Relaxed structures from a DFT study of interstitial H near the interface of Si4O5N2 on Si(001)

They can include metastable forms and reference structures, such as a clean host or a free molecule. Learned potentials proposed many of the starting structures, and made any amorphous part.

A periodic cell (H7N22O54Si154, charge -1), relaxed in r2SCAN:
237
Lattice="11.5491 0 0 0 11.5491 0 -0.5436 -0.5228 28.8671" pbc="T T T"
O 10.901 7.297 0.174
O 3.296 11.333 0.321
O 0.387 11.356 0.299
Si 10.294 11.411 0.524
Si 9.292 3.843 0.555
O 5.133 6.036 0.582
Si 4.562 7.55 0.645
Si 4.94 11.27 0.618
Si 2.187 3.566 0.651
Si 5.184 3.29 0.819
Si 9.458 7.457 1.015
Si 2.265 7.596 1.016
Si 1.839 11.359 1.119
Si 9.56 1.794 1.81
O 5.561 8.086 1.817
Si 5.465 5.245 2.025
Si 1.793 5.532 2.019
Si 9.555 9.582 1.98
Si 5.485 1.467 2.129
Si 1.836 1.835 2.228
Si 9.38 5.514 2.22
Si 5.54 9.675 2.272
Si 1.819 9.432 2.377
Si 7.584 1.726 3.258
Si 11.356 1.864 3.407
Si 7.389 5.605 3.405
Si 11.405 5.562 3.422
Si 7.614 9.658 3.391
Si 3.651 5.567 3.501
Si 11.347 9.46 3.52
Si 3.698 1.73 3.625
Si 3.696 9.574 3.729
Si 7.499 3.654 4.728
Si 7.504 7.611 4.697
Si 7.588 -0.059 4.817
Si 11.365 7.501 4.809
Si 11.373 11.455 4.782
Si 3.706 3.692 4.909
Si 11.387 3.707 4.852
Si 3.706 7.522 4.866
Si 3.651 11.453 5.046
Si 9.424 3.704 6.149
Si 9.417 7.536 6.125
Si 9.487 -0.099 6.186
Si 1.755 3.687 6.229
Si 5.651 3.677 6.209
Si 1.746 7.538 6.181
Si 5.649 7.561 6.177
Si 5.666 11.433 6.221
Si 1.679 -0.11 6.252
Si 5.661 5.631 7.541
Si 9.439 5.631 7.522
Si 1.724 9.478 7.532
Si 5.633 9.486 7.549
Si 9.461 9.483 7.497
Si 1.739 1.787 7.609
Si 5.639 1.775 7.592
Si 9.471 1.8 7.562
Si 1.759 5.632 7.568
Si 3.694 1.761 8.921
Si 7.557 1.77 8.934
Si 3.711 5.637 8.906
Si 7.556 5.634 8.925
Si 11.37 5.632 8.916
Si 3.664 9.499 8.87
Si 7.562 9.495 8.9
Si 11.37 9.489 8.897
Si -0.169 1.785 8.954
Si 3.679 7.593 10.247
Si -0.156 -0.157 10.306
Si 3.68 -0.162 10.282
Si 7.553 -0.15 10.306
Si -0.152 3.702 10.29
Si 3.703 3.689 10.257
Si 7.553 3.698 10.258
Si -0.157 7.586 10.26
Si 7.566 7.578 10.256
Si 5.599 -0.154 11.645
Si 1.791 3.663 11.637
Si 5.631 3.698 11.602
Si 9.46 3.654 11.612
Si 1.762 7.56 11.643
Si 9.487 7.602 11.622
Si 5.622 7.655 11.577
Si 1.78 -0.167 11.685
Si 9.478 -0.142 11.681
Si 5.585 5.702 12.83
Si 9.519 5.615 12.853
Si 5.603 1.774 12.986
Si 1.772 5.594 12.964
Si 1.77 1.758 13.063
Si 9.476 1.778 13.059
Si 1.819 9.459 13.07
Si 5.657 9.511 13.072
Si 9.468 9.496 13.059
Si 7.553 5.774 14.053
Si -0.184 5.442 14.286
Si 3.733 5.685 14.273
Si 7.505 1.739 14.371
Si 3.728 1.796 14.401
Si -0.144 9.436 14.386
Si -0.156 1.724 14.457
Si 3.761 9.449 14.466
Si 7.576 9.617 14.5
Si 7.364 3.863 15.307
Si -0.103 7.396 15.538
Si 7.577 7.549 15.603
Si 3.796 -0.129 15.736
Si 3.656 3.8 15.678
Si -0.171 -0.227 15.794
Si 3.787 7.491 15.836
Si -0.228 3.609 15.896
Si 7.62 -0.016 16.018
Si 9.074 3.856 16.809
Si 5.621 4.451 16.783
Si 9.53 7.088 16.818
Si 5.815 6.802 16.944
Si 1.745 6.871 16.866
Si 1.816 -0.044 16.979
Si 1.812 4.441 17.019
H 1.847 1.469 17.116
Si 5.592 -0.097 17.291
Si 9.643 -0.06 17.431
N 9.328 5.431 17.456
O 8.241 2.807 17.841
O 5.467 10.014 18.156
O 5.947 3.934 18.34
O 1.459 7.584 18.308
N 5.606 1.298 18.41
O 9.427 10.19 18.379
O 10.041 1.092 18.53
H 0.727 2.111 18.548
O 6.323 6.977 18.505
N 9.814 7.632 18.463
Si 6.817 2.591 18.624
O 2.296 4.074 18.563
Si 9.734 6.007 18.996
Si 1.88 -0.341 19.294
Si 9.4 8.963 19.425
N 3.621 -0.291 19.527
N 0.496 2.457 19.479
O 11.161 5.464 19.537
O 3.534 8.494 19.523
Si 4.514 9.8 19.492
Si 4.428 1.213 19.731
Si 1.923 8.198 19.722
Si 7.156 7.069 19.895
Si 10.732 1.503 19.959
Si 1.895 3.316 19.957
N 7.83 8.666 20.045
N 1.277 9.738 20.069
O 7.246 2.344 20.156
N 8.492 5.918 20.151
N 3.276 2.389 20.49
O 10.971 0.16 20.83
O 1.408 7.068 20.815
O 10.331 9.21 20.769
O 5.453 9.626 20.8
O 7.52 -0.265 20.869
Si 0.448 5.734 20.904
H 6.153 6.835 20.934
O 9.839 2.41 20.967
O 1.442 4.435 21.096
Si 7.04 9.748 21.093
Si 0.018 10.235 21.117
N 5.217 1.108 21.311
Si 6.894 1.196 21.268
Si 8.981 5.644 21.767
Si 3.711 1.538 22.009
H 2.757 0.425 22.062
N 10.713 5.863 22.077
Si 9.042 2.666 22.345
O 8.52 4.193 22.312
O 7.732 1.716 22.556
O 8.09 6.722 22.587
O 7.324 9.294 22.639
O 0.573 10.359 22.654
Si 7.215 7.838 23.34
O 5.624 7.454 23.376
O 3.823 2.022 23.574
O 10.006 2.426 23.61
H 1.348 4.883 23.697
Si 10.927 6.166 23.755
O 10.748 7.754 24.09
Si 0.978 10.891 24.145
H 7.053 4.408 24.342
N 0.836 5.478 24.335
O 3.197 8.103 24.342
O 2.48 -0.077 24.406
O 9.63 5.536 24.513
O 0.004 0.558 24.579
Si 4.682 7.534 24.69
Si 3.542 1.057 24.889
N 7.805 7.761 24.949
Si 10.448 1.667 24.955
N 0.841 9.494 25.129
N 7.087 4.967 25.183
Si 8.357 6.101 25.343
O 4.896 0.315 25.397
O 4.579 6.049 25.377
Si 10.873 8.765 25.355
Si 2.165 8.521 25.547
O 9.756 9.924 25.454
O 9.205 0.932 25.689
N 5.346 8.645 25.823
O 11.02 2.79 25.958
Si 1.333 5.571 25.981
N 7.244 10.57 26.029
O 3.013 1.984 26.11
Si 7.026 8.849 26.051
Si 5.71 5.167 26.174
O 1.799 7.098 26.241
Si 8.872 11.015 26.279
O 2.465 4.499 26.415
Si 5.903 -0.052 26.635
O 10.86 7.925 26.735
O 2.926 9.41 26.652
N 5.08 3.692 26.794
Si 3.388 3.302 27.01
N -0.019 5.268 27.01
N 8.841 6.174 26.97
Si 4.419 9.131 27.169
O 6.473 1.32 27.289
Si -0.407 3.62 27.333
O 6.268 6.057 27.426
Si 10.436 6.521 27.436
O 7.415 8.403 27.573
Si 6.063 2.77 27.924
N 5.07 10.57 27.866
O 9.184 10.972 27.871
Si 7.598 6.818 27.969
O 0.707 2.846 28.201
O 4.344 7.915 28.215
O 9.861 3.578 28.283
O 7.412 3.462 28.485
H 1.197 7.318 28.531
N 3.178 2.987 28.723

A periodic cell (H7N22O54Si154, charge -1), relaxed in r2SCAN:
237
Lattice="11.5491 0 0 0 11.5491 0 -0.5436 -0.5228 28.8671" pbc="T T T"
O 10.906 7.298 0.17
O 0.385 11.344 0.304
O 3.293 11.313 0.32
Si 10.29 11.386 0.519
Si 9.286 3.83 0.577
O 5.13 6.008 0.589
Si 4.562 7.523 0.647
Si 4.937 11.238 0.614
Si 2.219 3.556 0.696
Si 5.202 3.266 0.827
Si 9.46 7.439 1.009
Si 2.266 7.578 1.017
Si 1.838 11.344 1.119
Si 9.556 1.771 1.806
O 5.562 8.062 1.817
Si 5.467 5.224 2.033
Si 1.799 5.522 2.038
Si 9.547 9.563 1.976
Si 5.486 1.437 2.129
Si 1.842 1.812 2.244
Si 9.367 5.505 2.229
Si 5.532 9.652 2.272
Si 1.811 9.415 2.375
Si 7.582 1.708 3.257
Si 11.348 1.842 3.404
Si 11.396 5.545 3.422
Si 7.381 5.598 3.414
Si 7.608 9.644 3.388
Si 3.654 5.553 3.51
Si 11.336 9.44 3.516
Si 3.704 1.705 3.631
Si 3.688 9.554 3.727
Si 7.49 3.639 4.724
Si 7.494 7.603 4.696
Si 7.582 -0.074 4.814
Si 11.367 3.686 4.845
Si 11.351 7.483 4.806
Si 11.36 11.435 4.778
Si 3.698 3.671 4.907
Si 3.7 7.505 4.868
Si 3.646 11.431 5.047
Si 9.402 7.522 6.127
Si 1.736 3.663 6.211
Si 5.641 3.665 6.206
Si 9.407 3.688 6.152
Si 1.733 7.52 6.171
Si 5.642 7.554 6.173
Si 1.668 11.421 6.24
Si 5.66 11.42 6.216
Si 9.476 11.431 6.187
Si 1.73 5.605 7.545
Si 5.645 5.625 7.532
Si 9.41 5.617 7.525
Si 1.712 9.461 7.518
Si 5.623 9.476 7.539
Si 9.446 9.466 7.501
Si 1.719 1.77 7.593
Si 5.627 1.764 7.584
Si 9.453 1.783 7.562
Si 3.655 9.489 8.849
Si 3.673 1.755 8.898
Si 7.536 1.756 8.936
Si 11.366 1.767 8.945
Si 3.68 5.625 8.867
Si 7.526 5.622 8.933
Si 11.348 5.616 8.903
Si 7.539 9.482 8.899
Si 11.365 9.471 8.886
Si 3.661 -0.167 10.25
Si 3.692 3.69 10.221
Si -0.171 7.57 10.248
Si 3.632 7.574 10.209
Si -0.168 -0.177 10.293
Si 7.524 -0.166 10.305
Si -0.175 3.686 10.278
Si 7.522 3.681 10.267
Si 7.524 7.573 10.262
Si 5.544 7.593 11.55
Si 5.555 -0.167 11.634
Si 9.439 3.639 11.609
Si 1.789 3.701 11.592
Si 5.589 3.669 11.608
Si 1.742 7.585 11.644
Si 9.468 7.599 11.595
Si 1.777 -0.163 11.661
Si 9.462 -0.169 11.659
Si 9.522 5.621 12.819
Si 5.57 5.66 12.849
Si 1.802 5.618 12.946
Si 9.448 1.742 13.033
Si 1.798 1.796 12.982
Si 5.565 1.751 13.003
Si 5.502 9.456 12.994
Si 9.423 9.476 13.044
Si 1.756 9.494 13.088
Si 7.569 5.69 14.033
Si -0.159 5.554 14.227
Si -0.117 1.839 14.326
Si 3.735 5.638 14.317
Si 7.416 9.454 14.323
Si 7.478 1.639 14.363
Si 3.672 1.795 14.43
Si -0.208 9.555 14.43
Si 3.676 9.427 14.525
Si 7.527 3.77 15.292
Si -0.083 7.485 15.524
Si 7.511 7.481 15.551
Si 3.595 -0.126 15.812
Si -0.221 0.007 15.772
Si -0.128 3.728 15.761
Si 3.731 3.772 15.764
Si 7.255 11.258 15.797
Si 3.783 7.428 15.886
Si 9.51 7.249 16.739
O 10.101 0.463 16.763
Si 9.293 3.986 16.782
Si 5.829 4.232 16.801
Si 1.715 6.915 16.939
Si 1.813 4.399 17.045
Si 5.824 6.637 16.957
Si 1.665 0.227 17.071
H 1.76 1.724 17.073
Si 5.406 -0.16 17.294
N 9.395 5.605 17.346
Si 8.692 0.147 17.552
O 8.831 3.043 18.012
O 6.376 3.515 18.166
O 5.205 9.965 18.171
O 1.383 7.851 18.26
N 5.709 1.127 18.436
Si 7.398 2.153 18.43
N 9.706 7.82 18.395
O 2.013 3.734 18.544
O 6.299 6.902 18.508
O 9.112 10.48 18.597
H 10.316 1.582 18.939
Si 9.72 6.159 18.912
Si 1.839 0 19.416
O 11.147 5.581 19.439
Si 9.227 9.091 19.426
N 3.547 -0.087 19.649
Si 4.369 9.934 19.583
Si 1.757 8.414 19.727
O 3.363 8.665 19.679
Si 4.624 1.311 19.757
Si 7.115 7.033 19.901
Si 2.01 3.092 20.039
N 1.127 1.55 20.064
O 7.652 2.095 20.05
N 8.521 5.974 20.1
N 7.698 8.648 20.076
N 1.135 10.037 20.066
Si 10.953 1.514 20.243
N 3.574 2.571 20.553
O 1.303 7.171 20.743
O 10.257 9.165 20.741
Si 0.439 5.743 20.819
O 1.367 4.366 20.946
H 6.123 6.731 20.936
O 5.354 9.752 20.852
O 10.618 0.114 20.972
O 7.601 11.166 20.994
Si 7.133 1.147 21.247
O 10.329 2.654 21.215
Si 6.943 9.714 21.155
Si -0.162 10.264 21.176
N 5.448 1.2 21.323
Si 9.006 5.661 21.708
Si 3.962 1.647 22.046
N 10.736 5.852 22.038
H 2.992 0.549 22.076
O 8.537 4.21 22.25
Si 9.22 2.756 22.4
O 8.004 1.687 22.508
O 8.107 6.717 22.554
O 7.204 9.233 22.691
O 0.491 10.364 22.677
Si 7.189 7.763 23.346
O 5.613 7.323 23.393
O 3.985 2.062 23.64
H 1.235 4.707 23.747
Si 10.944 6.147 23.723
O 10.022 2.589 23.783
O 10.796 7.734 24.078
Si 0.962 10.912 24.149
H 7.054 4.371 24.347
N 0.844 5.443 24.321
O 3.203 8.072 24.336
O 2.464 -0.023 24.351
O 9.638 5.531 24.484
O -0.019 0.572 24.586
Si 4.674 7.476 24.699
Si 3.568 1.055 24.886
N 7.807 7.716 24.944
Si 10.447 1.68 25.028
N 0.854 9.504 25.127
N 7.093 4.935 25.186
Si 8.371 6.067 25.338
Si 10.889 8.753 25.34
O 4.879 0.252 25.413
O 4.565 6.006 25.416
O 9.761 9.904 25.433
Si 2.169 8.507 25.532
O 9.196 0.914 25.713
N 5.35 8.6 25.816
Si 1.334 5.546 25.972
Si 7.03 8.81 26.039
N 7.246 10.533 26.023
O 3.021 1.959 26.119
O 11.05 2.731 26.08
Si 5.718 5.13 26.184
O 1.781 7.082 26.21
Si 8.873 10.983 26.272
O 2.462 4.471 26.424
Si 5.904 -0.097 26.638
O 2.935 9.381 26.645
O 10.861 7.916 26.723
N 5.087 3.656 26.803
Si 3.392 3.279 27.019
N -0.003 5.258 27.027
N 8.856 6.145 26.963
Si 4.427 9.09 27.164
O 6.467 1.278 27.291
Si -0.385 3.625 27.403
O 6.281 6.015 27.438
Si 10.446 6.512 27.432
O 7.42 8.37 27.563
Si 6.073 2.732 27.923
N 5.078 10.524 27.872
O 9.187 10.923 27.865
Si 7.61 6.788 27.961
O 4.342 7.874 28.209
O 0.715 2.845 28.273
O 9.888 3.629 28.36
O 7.436 3.416 28.462
H 1.205 7.29 28.527
N 3.194 2.967 28.737

A periodic cell (H7N22O54Si154, net moment 1 μB), relaxed in r2SCAN:
237
Lattice="11.5491 0 0 0 11.5491 0 -0.5436 -0.5228 28.8671" pbc="T T T"
O 10.907 7.315 0.17
O 3.298 11.32 0.324
O 0.389 11.351 0.312
Si 10.296 11.388 0.535
Si 9.291 3.841 0.577
O 5.139 6.02 0.59
Si 4.566 7.534 0.648
Si 4.941 11.25 0.622
Si 2.227 3.567 0.704
Si 5.209 3.28 0.83
Si 9.462 7.448 1.012
Si 2.27 7.586 1.02
Si 1.843 11.351 1.125
Si 9.56 1.78 1.808
O 5.567 8.073 1.817
Si 5.473 5.237 2.035
Si 1.803 5.532 2.044
Si 9.55 9.567 1.987
Si 5.489 1.45 2.133
Si 1.847 1.82 2.248
Si 9.372 5.513 2.231
Si 5.535 9.66 2.277
Si 1.815 9.421 2.379
Si 7.585 1.715 3.259
Si 11.351 1.85 3.406
Si 7.386 5.606 3.417
Si 11.4 5.551 3.426
Si 7.61 9.651 3.393
Si 3.659 5.561 3.513
Si 11.341 9.444 3.522
Si 3.707 1.713 3.636
Si 3.691 9.559 3.731
Si 7.492 3.644 4.725
Si 7.496 7.609 4.699
Si 7.582 -0.068 4.817
Si 11.37 3.692 4.85
Si 11.354 7.487 4.81
Si 11.361 11.441 4.779
Si 3.7 3.679 4.91
Si 3.702 7.512 4.872
Si 3.646 11.436 5.05
Si 9.404 7.527 6.128
Si 9.476 -0.113 6.188
Si 1.738 3.669 6.217
Si 5.643 3.667 6.207
Si 9.408 3.693 6.153
Si 1.733 7.524 6.175
Si 5.644 7.557 6.174
Si 1.666 11.426 6.243
Si 5.66 11.421 6.218
Si 5.649 5.627 7.53
Si 9.412 5.623 7.525
Si 1.704 9.465 7.52
Si 5.62 9.476 7.542
Si 9.443 9.471 7.502
Si 1.719 1.773 7.597
Si 5.624 1.763 7.584
Si 9.45 1.787 7.562
Si 1.733 5.612 7.551
Si 3.647 9.487 8.847
Si 3.673 1.751 8.901
Si 7.533 1.755 8.934
Si 11.363 1.773 8.945
Si 3.689 5.629 8.868
Si 7.528 5.625 8.931
Si 11.348 5.623 8.904
Si 7.537 9.482 8.899
Si 11.356 9.475 8.891
Si 3.696 3.691 10.215
Si 3.629 7.575 10.211
Si -0.176 -0.169 10.294
Si 3.656 -0.176 10.252
Si 7.52 -0.167 10.304
Si -0.177 3.693 10.275
Si 7.52 3.681 10.26
Si -0.182 7.574 10.255
Si 7.521 7.572 10.264
Si 5.553 -0.176 11.634
Si 9.434 3.641 11.601
Si 1.792 3.7 11.581
Si 5.591 3.676 11.604
Si 1.736 7.569 11.641
Si 5.543 7.612 11.552
Si 9.456 7.592 11.608
Si 1.769 -0.17 11.66
Si 9.454 -0.166 11.661
Si 9.486 5.607 12.832
Si 5.535 5.676 12.835
Si 5.564 1.748 12.985
Si 1.809 1.798 12.965
Si 9.451 1.751 13.029
Si 1.765 5.602 12.951
Si 5.532 9.463 13.023
Si 9.43 9.479 13.047
Si 1.769 9.474 13.075
Si 7.518 5.723 14.029
Si -0.203 5.48 14.241
Si -0.103 1.798 14.306
Si 3.702 5.664 14.308
Si 7.475 1.678 14.35
Si 3.681 1.816 14.416
Si -0.19 9.467 14.411
Si 7.456 9.489 14.373
Si 3.682 9.447 14.517
Si 7.361 3.807 15.281
Si -0.125 7.402 15.536
Si 7.52 7.493 15.577
Si -0.086 -0.081 15.692
Si 3.642 3.798 15.749
Si 7.344 -0.21 15.844
Si 3.667 -0.099 15.797
Si -0.213 3.637 15.793
Si 3.739 7.461 15.875
O 10.26 0.336 16.737
Si 9.131 3.859 16.717
Si 5.672 4.393 16.807
Si 9.49 7.093 16.784
Si 1.686 6.893 16.936
Si 1.742 0.208 17.049
Si 5.782 6.754 16.953
H 1.766 1.708 17.067
Si 1.734 4.38 17.063
Si 5.48 -0.08 17.272
N 9.311 5.428 17.402
Si 8.941 -0.085 17.57
O 8.429 2.739 17.766
O 1.369 7.851 18.242
O 5.32 10.074 18.19
O 6.141 3.874 18.33
N 5.696 1.294 18.4
N 9.75 7.633 18.436
O 6.289 6.945 18.508
O 9.389 10.234 18.528
Si 7.008 2.509 18.569
O 2.007 3.719 18.554
H 10.286 1.649 18.933
Si 9.697 5.994 18.952
Si 1.853 -0.026 19.398
O 11.132 5.435 19.47
Si 9.341 8.917 19.464
N 3.576 -0.088 19.613
O 3.399 8.67 19.593
Si 4.415 9.937 19.557
Si 1.789 8.389 19.704
Si 4.591 1.323 19.777
Si 7.116 7.008 19.905
N 1.125 1.52 20.048
Si 1.997 3.075 20.048
O 7.523 2.235 20.074
N 8.482 5.887 20.129
N 7.767 8.609 20.071
N 1.182 10.011 20.068
Si 10.951 1.486 20.228
N 3.563 2.556 20.565
O 1.326 7.123 20.696
Si 0.443 5.705 20.829
O 10.347 9.06 20.781
O 5.401 9.715 20.818
O 7.596 -0.35 20.851
O 10.607 0.042 20.861
H 6.111 6.742 20.935
O 1.374 4.33 20.977
Si 6.998 9.718 21.105
Si 7.112 1.154 21.233
O 10.322 2.593 21.233
Si -0.124 10.233 21.171
N 5.43 1.166 21.323
Si 8.998 5.642 21.746
N 10.738 5.849 22.041
H 2.976 0.531 22.076
Si 3.948 1.627 22.066
O 8.544 4.183 22.284
Si 9.224 2.728 22.428
O 8.015 1.642 22.48
O 8.102 6.726 22.55
O 7.275 9.273 22.649
O 0.505 10.415 22.665
Si 7.213 7.809 23.339
O 5.629 7.401 23.377
O 3.99 2.058 23.642
Si 10.952 6.164 23.728
O 10.011 2.57 23.808
H 1.217 4.697 23.768
O 10.802 7.753 24.069
Si 0.973 10.928 24.157
H 7.064 4.393 24.342
N 0.851 5.46 24.323
O 3.214 8.097 24.328
O 2.474 -0.01 24.356
O 9.637 5.551 24.473
O -0.009 0.582 24.599
Si 4.688 7.507 24.691
Si 3.575 1.062 24.907
N 7.82 7.746 24.938
Si 10.461 1.684 25.063
N 0.862 9.513 25.115
N 7.1 4.956 25.18
Si 8.375 6.089 25.336
Si 10.895 8.767 25.339
O 4.889 0.264 25.421
O 4.583 6.026 25.386
O 9.771 9.922 25.436
Si 2.18 8.523 25.529
O 9.214 0.925 25.757
N 5.358 8.618 25.821
Si 1.343 5.563 25.977
Si 7.036 8.829 26.045
N 7.254 10.55 26.028
O 3.025 1.977 26.124
O -0.474 2.754 26.083
Si 5.723 5.149 26.176
O 1.793 7.099 26.205
Si 8.882 10.987 26.292
O 2.471 4.489 26.424
O 2.942 9.402 26.64
Si 5.913 -0.082 26.651
O 10.872 7.926 26.717
N 5.093 3.676 26.801
Si 3.399 3.298 27.026
N 0.005 5.276 27.031
N 8.862 6.165 26.959
Si 4.43 9.106 27.168
O 6.473 1.296 27.296
Si -0.374 3.643 27.413
O 6.283 6.036 27.428
Si 10.451 6.528 27.434
O 7.428 8.383 27.565
Si 6.079 2.752 27.925
N 5.085 10.537 27.879
O 9.187 10.908 27.883
Si 7.614 6.8 27.961
O 4.34 7.887 28.209
O 0.723 2.86 28.282
O 9.892 3.641 28.357
O 7.441 3.437 28.463
H 1.209 7.299 28.529
N 3.2 2.983 28.741

A periodic cell (H7N22O54Si154, net moment 1 μB), relaxed in r2SCAN:
237
Lattice="11.5491 0 0 0 11.5491 0 -0.5436 -0.5228 28.8671" pbc="T T T"
O 10.915 7.314 0.168
O 0.397 11.341 0.312
O 3.307 11.311 0.326
Si 10.303 11.39 0.529
Si 9.302 3.843 0.581
O 5.154 6.018 0.591
Si 4.577 7.529 0.648
Si 4.95 11.246 0.626
Si 2.238 3.565 0.7
Si 5.223 3.282 0.83
Si 9.469 7.445 1.009
Si 2.28 7.579 1.02
Si 1.851 11.344 1.126
Si 9.567 1.778 1.808
O 5.575 8.069 1.819
Si 5.482 5.235 2.039
Si 1.809 5.526 2.045
Si 9.553 9.564 1.984
Si 5.496 1.449 2.131
Si 1.854 1.815 2.244
Si 9.376 5.513 2.235
Si 5.541 9.655 2.283
Si 1.821 9.413 2.381
Si 7.592 1.705 3.259
Si 11.358 1.842 3.405
Si 11.405 5.544 3.428
Si 7.392 5.599 3.424
Si 7.615 9.64 3.399
Si 3.664 5.553 3.515
Si 11.344 9.435 3.521
Si 3.712 1.704 3.634
Si 3.695 9.548 3.735
Si 7.498 3.633 4.726
Si 7.497 7.598 4.711
Si 7.586 -0.077 4.82
Si 11.373 3.682 4.85
Si 11.356 7.479 4.814
Si 11.364 11.432 4.779
Si 3.704 3.668 4.911
Si 3.705 7.501 4.878
Si 3.649 11.427 5.051
Si 9.407 7.513 6.137
Si 5.648 3.649 6.207
Si 1.741 3.656 6.217
Si 9.412 3.679 6.155
Si 1.736 7.511 6.181
Si 5.642 7.539 6.189
Si 1.669 11.414 6.244
Si 5.662 11.407 6.221
Si 9.48 11.424 6.191
Si 5.648 5.599 7.54
Si 9.413 5.605 7.533
Si 1.705 9.454 7.524
Si 5.618 9.464 7.55
Si 9.443 9.459 7.507
Si 5.626 1.749 7.588
Si 1.719 1.761 7.598
Si 9.452 1.774 7.566
Si 1.734 5.596 7.554
Si 3.673 1.732 8.902
Si 7.534 1.739 8.939
Si 11.364 1.757 8.949
Si 3.685 5.589 8.879
Si 7.528 5.603 8.941
Si 11.351 5.603 8.91
Si 3.643 9.472 8.856
Si 7.537 9.467 8.906
Si 11.357 9.461 8.896
Si 3.673 3.651 10.245
Si 3.64 7.544 10.199
Si -0.177 -0.184 10.3
Si 3.648 -0.185 10.26
Si 7.518 -0.181 10.312
Si -0.177 3.673 10.285
Si 7.516 3.659 10.273
Si -0.177 7.555 10.255
Si 7.523 7.554 10.268
Si 5.546 -0.185 11.638
Si 1.766 3.635 11.629
Si 9.436 3.621 11.609
Si 5.581 3.655 11.615
Si 1.754 7.524 11.622
Si 5.543 7.601 11.553
Si 9.46 7.572 11.609
Si 1.762 -0.191 11.672
Si 9.453 -0.183 11.668
Si 9.488 5.587 12.838
Si 5.529 5.663 12.833
Si 5.538 1.731 13.002
Si 9.44 1.734 13.041
Si 1.763 5.567 12.951
Si 1.808 9.425 13.036
Si 5.535 9.457 13.025
Si 9.441 9.458 13.046
Si 1.734 1.733 13.054
Si 7.512 5.724 14.024
Si -0.199 5.428 14.246
Si 7.466 1.689 14.345
Si 3.697 5.656 14.308
Si -0.133 9.39 14.348
Si -0.197 1.689 14.44
Si 3.656 1.793 14.441
Si 7.461 9.512 14.369
Si 3.688 9.447 14.524
Si 7.337 3.816 15.289
Si -0.105 7.361 15.517
Si 7.516 7.508 15.553
Si 3.66 -0.109 15.842
Si -0.236 3.607 15.832
Si 3.62 3.794 15.751
Si -0.205 11.259 15.769
Si 7.458 -0.185 15.861
Si 3.736 7.459 15.871
Si 9.111 3.907 16.715
Si 9.493 7.124 16.744
Si 5.642 4.42 16.806
Si 5.788 6.778 16.942
Si 1.691 6.89 16.95
H 1.643 1.692 17.017
Si 9.437 -0.287 17.092
Si 1.669 0.196 17.078
Si 1.724 4.371 17.084
Si 5.547 -0.068 17.29
N 9.312 5.47 17.401
O 8.393 2.783 17.794
O 1.393 7.874 18.245
O 5.372 10.091 18.203
O 6.099 3.926 18.348
N 5.722 1.318 18.416
N 9.772 7.698 18.381
H 9.639 2.055 18.537
O 6.314 6.976 18.491
O 9.457 10.354 18.463
Si 6.963 2.575 18.597
O 2.04 3.697 18.561
O 10.536 1.712 18.726
Si 9.733 6.066 18.932
Si 1.893 -0.003 19.426
Si 9.381 9.012 19.383
O 11.167 5.506 19.453
N 3.616 -0.073 19.614
O 3.438 8.689 19.586
Si 4.456 9.954 19.561
Si 1.827 8.412 19.706
Si 4.621 1.334 19.797
Si 7.163 7.085 19.872
N 7.809 8.694 19.999
N 1.206 1.526 20.128
O 7.531 2.278 20.079
Si 2.043 3.089 20.068
N 8.521 5.959 20.113
N 1.228 10.03 20.088
Si 11.038 1.514 20.247
N 3.617 2.585 20.582
O 1.369 7.149 20.702
O 10.367 9.113 20.721
O 7.64 -0.306 20.845
Si 0.475 5.738 20.822
O 5.443 9.742 20.822
O 10.649 0.081 20.871
H 6.169 6.855 20.922
O 1.401 4.358 20.969
Si 7.046 9.758 21.083
Si 7.141 1.187 21.242
O 10.338 2.615 21.205
Si -0.097 10.26 21.164
N 5.463 1.174 21.342
Si 9.029 5.68 21.728
N 10.768 5.878 22.033
H 3.017 0.547 22.082
Si 3.984 1.645 22.083
O 8.581 4.213 22.251
Si 9.26 2.76 22.414
O 8.046 1.681 22.483
O 8.125 6.744 22.547
O 7.328 9.288 22.618
O 0.511 10.418 22.671
Si 7.238 7.834 23.327
O 5.651 7.438 23.367
O 4.016 2.072 23.658
Si 10.973 6.177 23.724
O 10.056 2.593 23.789
H 1.235 4.705 23.765
O 10.823 7.764 24.071
Si 0.986 10.937 24.158
H 7.076 4.411 24.325
N 0.868 5.467 24.321
O 3.231 8.108 24.326
O 2.488 0.001 24.352
O 9.654 5.562 24.462
O 0.008 0.595 24.601
Si 4.708 7.52 24.683
Si 3.589 1.068 24.914
N 7.839 7.761 24.93
Si 10.474 1.698 25.052
N 0.879 9.524 25.12
N 7.117 4.966 25.169
Si 8.391 6.101 25.325
Si 10.912 8.778 25.343
O 4.897 0.263 25.429
O 4.604 6.033 25.366
O 9.788 9.932 25.434
Si 2.198 8.532 25.528
O 9.217 0.935 25.725
N 5.375 8.622 25.823
Si 1.357 5.571 25.976
Si 7.054 8.835 26.044
N 7.267 10.556 26.027
O 3.035 1.983 26.128
O -0.481 2.763 26.087
Si 5.738 5.155 26.165
O 1.807 7.107 26.202
Si 8.895 11.002 26.282
O 2.487 4.498 26.423
O 2.961 9.406 26.641
Si 5.925 -0.081 26.656
O 10.885 7.936 26.72
N 5.107 3.683 26.796
N 8.876 6.17 26.949
Si 3.413 3.305 27.026
N 0.019 5.283 27.029
Si 4.447 9.105 27.172
O 6.483 1.3 27.297
Si -0.363 3.651 27.415
O 6.296 6.041 27.418
Si 10.464 6.535 27.432
O 7.447 8.387 27.562
Si 6.093 2.759 27.923
N 5.101 10.535 27.886
O 9.204 10.934 27.873
Si 7.628 6.802 27.954
O 4.352 7.884 28.209
O 0.741 2.863 28.271
O 9.914 3.656 28.376
O 7.46 3.439 28.453
H 1.219 7.291 28.53
N 3.214 2.988 28.741
